Relaxed structures: AlAs/In0.125Al0.875As on AlAs(001)

Each layer is strained to the substrate's lattice, and an alloy is one quasirandom cell.

A superlattice of the two layers (Al44As48In4), relaxed in r2SCAN:
96
Lattice="8.0115 0 0 0 8.0115 0 0 0 34.2921" pbc="T T T"
Al 0.018 4.026 0.716
Al 0.018 7.989 0.706
Al 3.99 7.987 0.717
Al 3.989 4.025 0.757
As 6.02 4.008 2.125
As 2 7.988 2.147
As 6.012 8.006 2.109
As 1.993 4.026 2.165
Al 2 1.998 3.542
Al 6.013 1.998 3.532
Al 6.013 6.011 3.54
Al 2 6.011 3.582
As 4.009 2.001 4.95
As 8.009 2 4.955
As 4.017 6.009 4.967
As 8.001 6.01 4.972
Al 4.009 0.003 6.372
Al 8.008 0.003 6.373
Al 4.009 4.002 6.373
Al 8.008 4.001 6.374
As 2.001 0 7.78
As 6.011 0.001 7.785
As 2.002 4.005 7.785
As 6.009 4.003 7.79
Al 1.999 1.999 9.197
Al 6.012 1.999 9.197
Al 1.999 6.012 9.198
Al 6.012 6.012 9.198
As 4.007 1.992 10.598
As 8.009 2 10.615
As 4.006 6.019 10.604
As 8.01 6.012 10.62
Al 4.008 0.004 12.03
Al 8.007 0.004 12.039
Al 4.009 4.002 11.989
Al 8.007 4.002 12.028
As 2.006 0.011 13.445
As 2.024 3.996 13.405
As 5.986 4.003 13.423
As 6.004 0.004 13.462
Al 2.022 5.992 14.814
Al 2.023 2.021 14.855
Al 5.986 2.02 14.864
Al 5.985 5.992 14.853
As 0.003 2.103 16.223
As 0.018 5.909 16.184
As 4 2.005 16.319
As 3.981 6.008 16.28
Al 0.023 4.025 17.718
Al 3.985 4.024 17.725
In 0.026 7.995 17.715
Al 3.981 7.995 17.722
As 6.012 4.11 19.089
As 2.002 4.009 19.188
As 5.912 7.911 19.176
As 2.101 0.002 19.274
Al 2.016 2.022 20.647
In 5.997 2.026 20.636
Al 2.016 5.993 20.648
Al 5.996 5.991 20.643
As 0.095 2.004 22.144
As 4.008 5.997 22.08
As 8.01 6.008 22.06
As 3.911 2.011 22.165
Al 0.013 4.022 23.517
Al 3.994 4.021 23.518
Al 0.012 7.995 23.518
Al 3.994 7.993 23.521
As 6.008 0 24.932
As 2.014 4.018 24.932
As 5.998 4.006 24.912
As 2.003 8.002 24.952
Al 2.019 2.017 26.347
Al 5.992 2.016 26.346
Al 2.018 5.998 26.345
Al 5.99 5.997 26.343
As 0.001 2.097 27.719
As 0.008 5.914 27.699
As 4.005 2.002 27.803
As 3.993 6.011 27.783
Al 0.019 4.019 29.216
Al 3.99 4.019 29.215
In 0.022 8 29.228
Al 3.987 7.999 29.221
As 6.011 4.103 30.588
As 2.006 4.005 30.676
As 5.907 7.916 30.688
As 2.107 0.004 30.774
Al 2.022 2.026 32.144
In 5.992 2.03 32.148
Al 2.021 5.988 32.138
Al 5.992 5.984 32.14
As 0.002 6.003 33.544
As 0.101 2.006 33.639
As 4.005 5.983 33.582
As 3.905 2.02 33.679
